Relaxed structures from a DFT study of an interstitial O2 molecule in amorphous InGaZnO4 of low density (5.53 g/cm³)

They can include metastable forms and reference structures, such as a clean host or a free molecule. Learned potentials proposed many of the starting structures, and made any amorphous part.

A periodic cell (Ga24In24O98Zn24, net moment 2 μB), relaxed in r2SCAN:
170
Lattice="12.9385 0 0 0 12.9385 0 0 0 12.9385" pbc="T T T"
O 10.474 4.193 0.013
O 1.092 8.047 0.279
O 4.014 9.921 0.418
Ga 7.275 11.25 0.372
Ga 3.04 0.455 0.573
O 9.84 7.102 0.571
O 5.582 2.27 0.717
O 1.223 0.026 0.804
O 7.464 5.107 0.786
O 2.186 5.222 0.841
Ga 9.369 0.379 0.907
Zn 0.709 1.864 0.93
O 2.765 2.297 1.174
O 11.216 0.006 1.356
O 12.819 3.471 1.351
O 5.536 7.551 1.383
In 12.802 11.406 1.385
In 4.014 6.107 1.563
Zn 11.035 8.032 1.609
O 9.284 9.651 1.589
O 4.273 12.646 1.635
Zn 6.295 3.847 1.651
O 1.751 10.24 1.659
O 7.668 12.829 1.75
O 6.582 10.399 1.949
In 10.833 3.532 1.963
Ga 0.857 4.866 2.084
In 8.599 6.289 2.088
O 12.072 9.457 2.16
O 9.61 10.544 2.349
In 5.859 0.888 2.441
In 1.096 8.251 2.389
In 3.773 10.75 2.37
O 9.716 1.834 2.493
O 12.827 6.402 2.495
O 4.617 4.398 2.744
Ga 6.224 8.741 2.677
Ga 3.225 3.102 2.84
O 9.211 4.498 2.939
O 2.84 7.187 2.884
O 6.879 2.715 3.208
Zn 11.011 0.27 3.277
O 10.258 7.199 3.313
O 7.439 7.516 3.369
Zn 7.542 11.566 3.364
O 1.723 3.95 3.482
O 12.567 11.69 3.643
O 4.259 1.828 3.665
Ga 8.658 2.883 3.676
O 11.786 4.201 3.767
O 4.76 9.312 3.761
Ga 11.57 6.027 3.886
Ga 12.132 9.932 4.009
O 3.444 11.668 4.248
O 6.215 12.717 4.192
O 0.655 8.866 4.333
Zn 3.844 7.585 4.393
Zn 9.137 8.419 4.425
O 9.651 12.472 4.449
O 1.575 1.151 4.548
O 8.049 10.088 4.509
Ga 3.309 0.516 4.611
In 0.256 2.873 4.656
In 5.599 3.558 4.711
O 11.806 1.295 4.841
O 10.751 9.692 5.187
Zn 6.991 6.691 5.263
O 9.069 2.577 5.425
O 7.144 4.785 5.356
Zn 4.622 10.564 5.375
Ga 9.233 11.04 5.532
In 0.246 12.661 5.475
O 12.079 6.472 5.581
O 3.789 3.784 5.662
O 5.158 7.048 5.667
Zn 0.714 7.626 5.782
O 8.603 7.406 5.985
In 10.074 0.868 6.104
O 2.526 6.924 6.112
In 6.289 0.281 6.18
O 3.979 0.78 6.343
Zn 2.553 5.037 6.274
O 6.197 2.375 6.472
O 0.05 3.885 6.496
O 1.642 11.482 6.551
O 8.3 12.659 6.673
O 11.507 11.937 6.774
In 8.138 3.771 6.88
Ga 11.804 5.293 6.946
O 5.557 11.341 6.869
Ga 4.1 7.447 7.101
O 3.938 9.304 7.117
O 0.248 8.761 7.262
In 11.429 9.872 7.331
O 9.179 10.204 7.276
O 0.664 0.92 7.397
In 4.23 2.74 7.426
Ga 8.815 8.335 7.481
O 10.17 4.743 7.572
In 2.569 0.029 7.715
Zn 12.587 2.534 7.805
In 1.935 9.906 7.816
O 10.93 1.482 7.966
O 2.59 4.253 8.058
O 10.528 8.101 8.202
Zn 8.226 11.59 8.26
O 12.803 5.928 8.384
Ga 4.944 10.485 8.45
O 8.157 2.443 8.567
O 7.436 8.126 8.643
In 12.271 12.705 8.666
O 7.744 5.031 8.775
O 4.522 6.688 8.757
O 3.301 11.353 8.92
O 3.319 1.517 8.953
O 5.258 3.764 8.986
Zn 0.248 7.704 8.989
Ga 1.149 4.833 9.052
O 12.57 10.651 9.114
Zn 6.5 6.493 9.198
O 2.09 8.345 9.162
Ga 9.568 5.042 9.308
O 6.565 11.172 9.34
O 0.27 3.276 9.59
Ga 6.897 3.282 9.616
In 9.674 1.517 9.681
Zn 3.783 4.705 9.754
O 4.979 9.221 9.908
O 8.621 12.617 9.891
Ga 3.646 7.904 9.981
Ga 10.439 8.182 10.059
O 0.992 12.936 10.085
O 2.2 5.732 10.281
In 7.314 9.3 10.317
O 11.093 0.121 10.443
O 6.324 1.477 10.415
O 10.131 3.528 10.352
O 9.44 9.678 10.443
In 1.726 1.923 10.46
O 9.913 6.439 10.467
Ga 6.885 12.613 10.493
Zn 4.459 1.627 10.58
O 12.215 8.35 10.606
Zn 2.576 11.832 10.702
Ga 12.865 10.072 10.879
O 3.301 3.18 11.087
O 6.385 6.997 11.181
Zn 9.991 11.474 11.206
O 7.207 3.982 11.31
O 1.708 10.267 11.373
In 11.978 3.602 11.478
Zn 12.597 0.038 11.718
O 3.257 0.446 11.678
O 12.585 5.545 11.743
O 3.394 7.734 11.814
O 0.149 1.931 11.965
In 1.526 6.359 12.119
Zn 8.855 3.546 12.217
Ga 6.488 5.473 12.185
Zn 10.803 6.11 12.244
O 12.107 11.125 12.208
O 6.338 12.451 12.209
O 6.985 9.674 12.273
Zn 6.852 1.432 12.508
O 8.79 1.629 12.524
In 5.293 8.52 12.473
O 4.807 5.077 12.832
O 9.039 11.726 12.835
Zn 3.924 3.366 12.883
Ga 2.331 9.392 12.857

A periodic cell (Ga24In24O98Zn24, net moment 2 μB), relaxed in HSE06:
170
Lattice="12.9385 0 0 0 12.9385 0 0 0 12.9385" pbc="T T T"
O 10.476 4.168 0.003
O 1.126 8.025 0.289
O 4.013 9.895 0.437
Ga 7.265 11.241 0.357
Ga 3.029 0.446 0.573
O 9.885 7.067 0.608
O 5.581 2.259 0.737
O 1.216 0.028 0.818
O 7.441 5.118 0.811
Ga 9.354 0.366 0.916
Zn 0.721 1.878 0.916
O 2.174 5.23 0.859
O 2.766 2.289 1.181
O 12.807 3.469 1.36
O 5.512 7.538 1.387
In 12.8 11.404 1.386
O 11.196 12.925 1.367
In 4.008 6.087 1.583
O 9.312 9.607 1.562
O 1.749 10.235 1.649
O 4.267 12.637 1.629
Zn 6.288 3.839 1.669
Zn 11.13 7.931 1.659
O 7.649 12.83 1.748
O 6.619 10.371 1.929
In 10.825 3.529 1.956
Ga 0.841 4.86 2.093
In 8.613 6.28 2.085
O 12.093 9.444 2.165
O 9.661 10.523 2.239
In 1.127 8.252 2.39
In 3.745 10.755 2.364
In 5.845 0.881 2.451
O 9.723 1.84 2.504
O 12.823 6.411 2.502
Ga 6.222 8.729 2.66
Ga 3.219 3.097 2.846
O 4.608 4.388 2.758
O 9.211 4.489 2.929
O 2.85 7.181 2.891
O 6.876 2.707 3.229
Zn 11.015 0.27 3.281
O 10.263 7.169 3.339
O 7.439 7.502 3.348
Zn 7.511 11.547 3.36
O 1.71 3.932 3.48
O 12.582 11.685 3.647
O 4.243 1.82 3.669
Ga 8.66 2.882 3.678
O 4.766 9.333 3.735
O 11.796 4.199 3.751
Ga 11.58 6.012 3.908
Ga 12.166 9.926 4.005
O 3.434 11.678 4.235
O 6.199 12.712 4.192
O 0.68 8.855 4.327
Zn 3.848 7.621 4.396
Zn 9.133 8.402 4.419
O 8.093 10.088 4.482
O 9.668 12.473 4.465
Ga 3.29 0.519 4.621
O 1.559 1.156 4.579
In 0.242 2.873 4.667
In 5.609 3.542 4.727
O 11.804 1.295 4.849
O 10.788 9.69 5.187
Zn 6.995 6.682 5.258
O 9.067 2.59 5.43
O 7.131 4.777 5.386
Zn 4.633 10.595 5.353
Ga 9.287 11.013 5.5
In 0.231 12.663 5.483
O 12.101 6.452 5.592
O 3.817 3.789 5.681
O 5.169 7.078 5.661
Zn 0.717 7.63 5.792
O 8.586 7.428 5.994
In 10.062 0.876 6.094
O 2.547 6.947 6.121
In 6.299 0.287 6.167
O 3.959 0.783 6.348
Zn 2.619 5.068 6.295
O 6.184 2.359 6.475
O 0.004 3.863 6.5
O 1.629 11.491 6.555
O 8.292 12.71 6.675
O 11.514 11.931 6.777
In 8.144 3.776 6.889
O 5.56 11.364 6.857
Ga 11.803 5.289 6.963
Ga 4.125 7.475 7.098
O 3.948 9.326 7.094
O 0.258 8.785 7.263
In 11.438 9.882 7.337
O 9.182 10.225 7.253
O 0.65 0.903 7.418
In 4.233 2.728 7.43
Ga 8.814 8.364 7.478
O 10.162 4.763 7.583
In 2.554 0.036 7.708
Zn 12.584 2.521 7.815
In 1.964 9.903 7.778
O 10.92 1.47 7.951
O 2.584 4.261 8.059
O 10.522 8.137 8.2
Zn 8.225 11.616 8.231
O 12.818 5.938 8.381
Ga 4.944 10.515 8.43
O 8.153 2.471 8.577
O 4.53 6.713 8.748
O 7.461 8.139 8.665
In 12.26 12.698 8.669
O 7.736 5.038 8.785
O 3.298 1.52 8.945
O 3.294 11.365 8.901
O 5.246 3.748 8.991
Zn 0.261 7.722 8.99
Ga 1.148 4.836 9.057
O 2.107 8.366 9.14
O 12.512 10.662 9.136
Zn 6.509 6.518 9.218
Ga 9.553 5.042 9.314
O 6.568 11.201 9.323
In 9.676 1.524 9.647
O 0.276 3.279 9.593
Ga 6.888 3.293 9.627
Zn 3.768 4.687 9.758
O 4.993 9.243 9.863
O 8.621 12.64 9.874
Ga 3.661 7.934 9.963
O 0.979 0.004 10.091
Ga 10.43 8.198 10.054
O 10.138 3.522 10.343
O 2.193 5.725 10.293
In 7.299 9.342 10.301
O 11.083 0.14 10.433
O 6.313 1.484 10.422
O 9.424 9.684 10.445
In 1.717 1.919 10.459
O 9.92 6.448 10.455
Ga 6.892 12.633 10.478
Zn 4.443 1.609 10.566
O 12.206 8.361 10.599
Zn 2.559 11.828 10.688
Ga 12.853 10.08 10.885
O 3.289 3.16 11.093
O 6.358 6.98 11.203
Zn 9.974 11.488 11.198
O 7.211 3.994 11.316
O 1.696 10.265 11.376
In 11.978 3.603 11.472
Zn 12.582 0.048 11.711
O 3.249 0.433 11.682
O 12.59 5.53 11.756
O 3.402 7.759 11.787
O 0.147 1.943 11.959
In 1.528 6.34 12.127
Zn 8.859 3.517 12.205
Ga 6.477 5.463 12.207
Zn 10.788 6.093 12.226
O 12.113 11.135 12.217
O 6.342 12.439 12.186
O 6.955 9.671 12.251
Zn 6.841 1.404 12.529
In 5.292 8.501 12.486
O 8.77 1.622 12.557
Ga 2.34 9.38 12.842
O 9.023 11.726 12.83
Zn 3.926 3.348 12.885
O 4.798 5.063 12.857

A periodic cell (Ga24In24O98Zn24, charge -1, net moment 1 μB), relaxed in r2SCAN:
170
Lattice="12.9385 0 0 0 12.9385 0 0 0 12.9385" pbc="T T T"
O 10.484 4.18 0.03
O 1.092 8.034 0.26
O 3.997 9.925 0.372
Ga 7.349 11.184 0.386
O 9.771 7.098 0.526
Ga 3.038 0.459 0.556
O 5.574 2.237 0.731
O 1.22 0.012 0.771
O 7.468 5.061 0.79
Ga 9.388 0.389 0.904
Zn 0.683 1.835 0.942
O 2.207 5.214 0.854
O 2.76 2.291 1.175
O 11.247 0.06 1.343
O 5.55 7.564 1.343
O 12.828 3.436 1.422
In 12.778 11.407 1.378
Zn 10.678 8.365 1.539
In 4.023 6.128 1.58
O 1.738 10.234 1.644
O 4.264 12.642 1.614
Zn 6.3 3.801 1.66
O 9.164 9.679 1.7
O 7.668 12.894 1.731
O 6.514 10.465 1.938
In 10.829 3.536 1.988
Ga 0.887 4.844 2.099
In 8.604 6.284 2.077
O 12.065 9.473 2.11
In 3.761 10.738 2.328
In 1.023 8.241 2.364
In 5.854 0.818 2.481
O 9.723 1.83 2.516
O 12.893 6.361 2.544
O 9.542 10.658 2.518
Ga 6.264 8.769 2.613
O 4.624 4.392 2.749
Ga 3.238 3.084 2.838
O 9.175 4.483 2.938
O 2.858 7.273 2.863
O 6.868 2.666 3.239
Zn 10.983 0.234 3.283
O 10.244 7.23 3.284
O 7.426 7.515 3.346
Zn 7.727 11.548 3.292
O 1.745 3.933 3.505
O 12.532 11.7 3.642
O 4.266 1.808 3.672
Ga 8.651 2.867 3.688
O 4.821 9.348 3.724
O 11.74 4.224 3.8
Ga 11.567 6.073 3.857
Ga 12.032 9.943 3.955
O 3.476 11.687 4.204
O 6.222 12.566 4.237
O 0.563 8.873 4.305
Zn 3.866 7.683 4.378
Zn 9.091 8.451 4.395
O 1.553 1.146 4.542
O 9.614 12.479 4.481
Ga 3.282 0.512 4.612
In 0.227 2.878 4.64
O 7.935 10.079 4.62
In 5.598 3.578 4.711
O 11.792 1.294 4.846
Zn 5.062 10.828 5.072
Zn 6.989 6.703 5.242
O 10.708 9.706 5.2
O 9.053 2.567 5.443
O 7.145 4.792 5.363
In 0.232 12.653 5.475
O 12.069 6.486 5.572
O 5.144 7.016 5.634
Ga 9.187 11.031 5.556
O 3.789 3.794 5.66
Zn 0.696 7.651 5.759
O 8.602 7.403 5.969
In 10.08 0.867 6.124
O 2.512 6.94 6.124
In 6.327 0.314 6.207
Zn 2.535 5.045 6.248
O 3.968 0.785 6.339
O 6.19 2.388 6.472
O 0.05 3.888 6.489
O 1.621 11.475 6.562
O 8.313 12.675 6.717
O 11.502 11.951 6.775
In 8.144 3.784 6.89
Ga 11.8 5.301 6.929
O 5.588 11.357 6.852
Ga 4.123 7.397 7.098
O 4.001 9.227 7.238
O 0.262 8.78 7.264
In 11.43 9.879 7.329
O 9.181 10.2 7.304
O 0.666 0.917 7.4
In 4.211 2.739 7.421
Ga 8.819 8.326 7.468
O 10.174 4.742 7.573
In 2.572 0.011 7.712
In 2.015 9.859 7.749
Zn 12.588 2.533 7.796
O 10.93 1.492 7.982
O 2.589 4.257 8.039
O 10.532 8.09 8.191
Zn 8.24 11.58 8.285
O 12.804 5.93 8.372
Ga 4.969 10.456 8.423
O 8.153 2.432 8.569
O 7.444 8.112 8.642
In 12.265 12.712 8.674
O 7.751 5.023 8.773
O 4.528 6.65 8.771
O 3.313 1.511 8.95
O 3.327 11.341 8.906
O 5.257 3.735 8.99
Ga 1.146 4.826 9.037
Zn 0.256 7.707 8.98
O 12.453 10.662 9.142
Zn 6.512 6.481 9.215
O 2.078 8.363 9.188
Ga 9.575 5.04 9.314
O 6.573 11.151 9.338
O 0.271 3.271 9.583
Ga 6.896 3.258 9.63
In 9.666 1.518 9.703
Zn 3.788 4.708 9.743
O 8.632 12.605 9.908
Ga 3.65 7.905 9.967
O 4.996 9.211 9.959
Ga 10.449 8.169 10.051
O 0.996 12.927 10.083
O 2.191 5.709 10.274
In 7.338 9.284 10.32
O 6.329 1.452 10.431
O 10.13 3.529 10.354
O 9.457 9.667 10.45
O 11.104 0.154 10.462
In 1.731 1.919 10.459
O 9.94 6.428 10.472
Ga 6.892 12.588 10.507
Zn 4.468 1.626 10.573
O 12.222 8.335 10.603
Zn 2.588 11.816 10.682
Ga 12.849 10.065 10.871
O 3.311 3.175 11.088
O 6.394 6.975 11.181
Zn 10.03 11.464 11.216
O 7.208 3.987 11.306
O 1.688 10.275 11.368
In 11.967 3.598 11.471
Zn 12.614 0.04 11.725
O 3.26 0.439 11.662
O 12.595 5.528 11.772
O 3.39 7.703 11.798
O 0.163 1.944 11.968
In 1.545 6.343 12.12
Ga 6.486 5.465 12.2
O 12.088 11.124 12.196
O 6.372 12.39 12.221
Zn 8.834 3.564 12.262
Zn 10.836 6.126 12.288
O 7.018 9.63 12.281
In 5.281 8.531 12.427
O 8.794 1.641 12.524
Zn 6.865 1.353 12.574
Ga 2.309 9.389 12.848
O 9.07 11.75 12.83
Zn 3.934 3.358 12.888
O 4.808 5.072 12.854

A periodic cell (Ga24In24O98Zn24, charge -1, net moment 1 μB), relaxed in HSE06:
170
Lattice="12.9385 0 0 0 12.9385 0 0 0 12.9385" pbc="T T T"
O 10.489 4.162 0.023
O 1.125 8.011 0.264
O 3.999 9.889 0.396
Ga 7.336 11.168 0.362
Ga 3.03 0.447 0.558
O 9.793 7.073 0.554
O 5.573 2.223 0.75
O 1.214 0.012 0.781
O 7.451 5.066 0.814
Ga 9.377 0.369 0.912
Zn 0.701 1.851 0.925
O 2.201 5.214 0.867
O 2.762 2.279 1.184
O 11.229 0.038 1.353
O 12.82 3.433 1.43
O 5.532 7.547 1.356
In 12.774 11.408 1.376
In 4.018 6.106 1.605
Zn 10.696 8.346 1.566
O 1.733 10.228 1.631
O 4.261 12.626 1.608
Zn 6.29 3.792 1.675
O 9.203 9.671 1.729
O 7.653 12.898 1.734
O 6.554 10.438 1.921
In 10.826 3.533 1.983
Ga 0.879 4.833 2.107
In 8.61 6.272 2.08
O 12.087 9.471 2.114
In 3.728 10.738 2.326
In 1.039 8.231 2.359
In 5.84 0.81 2.488
O 9.734 1.837 2.528
O 9.566 10.665 2.493
O 12.907 6.36 2.557
Ga 6.26 8.759 2.605
Ga 3.237 3.076 2.847
O 4.617 4.38 2.767
O 9.179 4.476 2.932
O 2.866 7.268 2.865
Zn 10.992 0.232 3.288
O 6.869 2.659 3.257
O 10.247 7.212 3.297
O 7.427 7.506 3.333
Zn 7.718 11.532 3.278
O 1.736 3.91 3.504
O 12.55 11.7 3.648
O 4.255 1.794 3.674
Ga 8.657 2.866 3.69
O 4.82 9.367 3.7
O 11.749 4.223 3.782
Ga 11.579 6.068 3.86
Ga 12.07 9.942 3.955
O 3.465 11.698 4.191
O 6.217 12.564 4.233
O 0.587 8.863 4.294
Zn 3.863 7.716 4.38
Zn 9.087 8.435 4.396
O 9.628 12.48 4.494
Ga 3.263 0.514 4.622
O 1.538 1.152 4.57
In 0.213 2.88 4.649
O 7.964 10.081 4.611
In 5.615 3.557 4.727
O 11.79 1.294 4.854
Zn 5.051 10.851 5.056
Zn 6.988 6.694 5.241
O 10.74 9.707 5.195
O 9.052 2.579 5.447
O 7.134 4.784 5.396
Ga 9.232 11.012 5.532
In 0.221 12.656 5.484
O 12.078 6.468 5.574
O 5.149 7.045 5.631
O 3.822 3.794 5.674
Zn 0.693 7.651 5.763
O 8.585 7.421 5.981
In 10.071 0.875 6.113
O 2.529 6.961 6.126
In 6.341 0.312 6.192
O 3.944 0.788 6.343
Zn 2.61 5.077 6.259
O 6.18 2.363 6.473
O 0 3.866 6.491
O 1.612 11.483 6.564
O 8.311 12.714 6.716
O 5.587 11.378 6.84
O 11.509 11.944 6.779
In 8.158 3.793 6.9
Ga 11.796 5.298 6.937
Ga 4.14 7.43 7.094
O 3.998 9.255 7.212
O 0.267 8.799 7.259
In 11.438 9.887 7.331
O 9.188 10.217 7.287
O 0.653 0.902 7.419
In 4.216 2.725 7.421
Ga 8.819 8.35 7.469
O 10.164 4.761 7.584
In 2.558 0.018 7.707
In 2.024 9.865 7.724
Zn 12.585 2.521 7.806
O 10.921 1.479 7.967
O 2.586 4.264 8.033
O 10.529 8.121 8.191
Zn 8.242 11.603 8.262
O 12.816 5.936 8.362
Ga 4.963 10.485 8.402
O 8.153 2.459 8.578
O 7.471 8.121 8.665
In 12.258 12.705 8.675
O 7.746 5.029 8.784
O 4.532 6.675 8.758
O 3.293 1.515 8.943
O 3.317 11.355 8.889
O 5.248 3.72 8.991
Ga 1.146 4.828 9.032
Zn 0.265 7.721 8.976
Zn 6.518 6.501 9.233
O 2.092 8.38 9.165
O 12.43 10.671 9.152
Ga 9.563 5.041 9.324
O 6.575 11.18 9.322
O 0.279 3.274 9.584
Ga 6.887 3.266 9.639
In 9.671 1.523 9.669
Zn 3.775 4.696 9.738
Ga 3.664 7.935 9.948
O 5.01 9.232 9.908
O 8.632 12.629 9.893
Ga 10.438 8.183 10.046
O 0.985 -0.001 10.089
O 10.14 3.521 10.347
O 2.182 5.7 10.281
In 7.317 9.327 10.302
O 11.096 0.165 10.447
O 6.319 1.459 10.434
O 9.438 9.672 10.449
In 1.724 1.919 10.457
O 9.95 6.434 10.463
Ga 6.899 12.611 10.491
Zn 4.452 1.612 10.56
O 12.212 8.349 10.592
Zn 2.572 11.816 10.671
Ga 12.844 10.073 10.872
O 3.3 3.16 11.092
O 6.362 6.952 11.202
Zn 10.018 11.473 11.213
O 7.215 3.992 11.311
O 1.682 10.272 11.372
In 11.97 3.603 11.465
Zn 12.601 0.05 11.714
O 3.255 0.429 11.667
O 12.603 5.517 11.785
O 3.401 7.72 11.768
O 0.16 1.957 11.959
In 1.553 6.324 12.125
Ga 6.478 5.449 12.221
O 12.091 11.133 12.197
O 6.378 12.379 12.198
Zn 8.843 3.533 12.252
Zn 10.827 6.113 12.278
O 6.988 9.619 12.258
In 5.28 8.498 12.446
Zn 6.858 1.326 12.598
O 8.781 1.629 12.557
Ga 2.317 9.378 12.838
O 9.053 11.739 12.829
Zn 3.931 3.344 12.89
O 4.806 5.055 12.887

A periodic cell (Ga24In24O98Zn24, charge -2), relaxed in r2SCAN:
170
Lattice="12.9385 0 0 0 12.9385 0 0 0 12.9385" pbc="T T T"
O 1.062 8.187 0.343
Ga 7.377 11.187 0.364
Ga 3.013 0.552 0.525
O 12.238 6.132 0.544
O 4.044 10.009 0.499
O 9.538 7.292 0.593
O 1.2 12.923 0.63
O 5.572 2.15 0.81
O 7.427 5.04 0.786
O 2.23 5.373 0.857
Ga 9.357 0.389 0.95
Zn 0.575 1.801 1.041
O 2.642 2.381 1.142
O 12.553 4.761 1.056
O 5.645 7.621 1.309
In 12.731 11.445 1.382
O 11.161 12.9 1.359
Zn 6.141 3.806 1.601
In 4.083 6.257 1.554
Zn 10.807 8.209 1.58
O 1.696 10.337 1.689
O 4.167 12.741 1.686
O 7.653 12.886 1.775
In 10.883 3.592 2.023
O 6.915 10.373 1.961
In 8.49 6.28 2.122
O 11.928 9.542 2.207
Ga 0.981 5.199 2.268
In 3.653 10.849 2.396
In 5.831 0.878 2.525
O 9.623 1.865 2.465
O 12.462 2.261 2.462
In 1.083 8.429 2.458
Ga 6.303 8.805 2.617
Ga 3.211 3.141 2.78
O 4.562 4.481 2.773
O 2.95 7.439 2.823
O 9.153 4.503 2.918
O 0.249 6.623 3.128
Zn 11.106 0.52 3.253
O 6.768 2.752 3.292
O 10.241 7.252 3.282
O 1.728 3.996 3.432
O 7.388 7.518 3.418
Zn 7.775 11.666 3.359
Ga 8.571 2.898 3.638
O 4.198 1.901 3.711
O 4.878 9.472 3.689
O 12.557 11.799 3.664
O 11.704 4.407 3.828
Ga 11.571 6.198 4.002
Ga 12.109 10.059 4.049
Zn 3.958 7.769 4.34
O 3.448 11.749 4.275
O 6.198 12.598 4.263
In 0.142 2.876 4.431
Zn 9.127 8.45 4.412
O 0.69 9.092 4.412
O 9.643 12.476 4.399
O 8.104 10.119 4.511
Ga 3.241 0.585 4.65
O 1.528 1.192 4.631
In 5.462 3.663 4.766
O 11.749 1.333 5.024
Zn 5.026 10.879 5.114
O 10.762 9.713 5.232
Zn 6.959 6.748 5.309
O 8.98 2.589 5.406
O 7.048 4.844 5.424
Ga 9.303 11.046 5.545
In 0.207 12.704 5.545
O 5.107 7.099 5.645
O 11.961 6.639 5.729
Zn 0.71 7.684 5.736
O 3.697 3.94 5.843
O 8.608 7.428 5.984
In 10.006 0.894 6.114
In 6.273 0.352 6.243
O 2.398 6.813 6.239
O 3.972 0.817 6.365
O 0.145 3.957 6.371
O 6.131 2.434 6.499
Zn 2.101 4.882 6.489
O 1.62 11.498 6.584
O 8.278 12.678 6.689
O 11.465 11.933 6.814
In 8.073 3.771 6.881
O 5.571 11.352 6.893
Ga 11.845 5.321 6.978
Ga 3.997 7.33 7.089
O 3.958 9.191 7.236
O 0.264 8.807 7.276
O 9.177 10.196 7.3
In 11.436 9.881 7.395
O 0.663 0.894 7.462
In 4.147 2.784 7.492
Ga 8.849 8.32 7.498
O 10.21 4.736 7.603
In 2.59 0.011 7.732
Zn 12.607 2.553 7.668
In 2.012 9.881 7.757
O 10.904 1.49 7.969
O 2.408 4.233 8.322
O 10.539 8.085 8.264
Zn 8.186 11.568 8.252
O 12.889 5.931 8.369
O 8.095 2.398 8.544
Ga 4.933 10.381 8.464
O 7.463 8.086 8.654
In 12.231 12.739 8.723
O 7.734 5.022 8.774
O 4.5 6.63 8.752
O 3.336 11.349 8.933
O 3.303 1.507 8.986
Zn 0.293 7.706 8.951
O 5.206 3.709 9.089
Zn 6.459 6.486 9.21
O 12.412 10.676 9.203
Ga 9.553 5.03 9.318
O 2.025 8.505 9.292
O 6.552 11.103 9.355
O 0.123 3.119 9.503
Ga 1.006 4.875 9.457
Ga 6.875 3.235 9.638
In 9.628 1.481 9.673
Zn 3.742 4.807 9.71
O 8.606 12.57 9.897
O 4.945 9.122 9.985
Ga 3.514 7.78 10.061
Ga 10.507 8.143 10.126
O 0.966 12.926 10.144
O 10.005 3.493 10.341
In 7.378 9.268 10.313
O 6.284 1.437 10.449
In 1.647 1.94 10.398
O 2.362 6.047 10.389
O 11.096 0.199 10.529
O 9.983 6.383 10.544
O 9.496 9.63 10.514
Ga 6.859 12.58 10.494
Zn 4.429 1.801 10.639
O 12.292 8.296 10.663
Zn 2.611 11.875 10.705
Ga 12.899 10.061 10.901
O 3.134 3.28 11.056
O 0.047 5.179 11.082
O 6.351 6.946 11.179
O 7.161 3.967 11.309
Zn 10.092 11.443 11.302
In 11.84 3.52 11.392
O 1.708 10.362 11.443
O 3.287 0.512 11.654
Zn 12.657 0.06 11.792
O 3.376 7.871 11.957
O 0.145 2.03 12.083
Ga 6.444 5.444 12.195
In 1.225 6.473 12.178
O 12.059 11.102 12.196
O 6.372 12.35 12.219
Zn 8.725 3.454 12.302
O 7.044 9.636 12.257
Zn 10.497 6.038 12.432
In 5.284 8.62 12.396
O 8.741 1.542 12.494
Zn 6.796 1.319 12.596
Zn 3.275 3.827 12.842
O 10.387 4.103 12.925
O 4.8 5.026 12.932
Ga 2.39 9.422 12.859
O 9.119 11.659 12.934
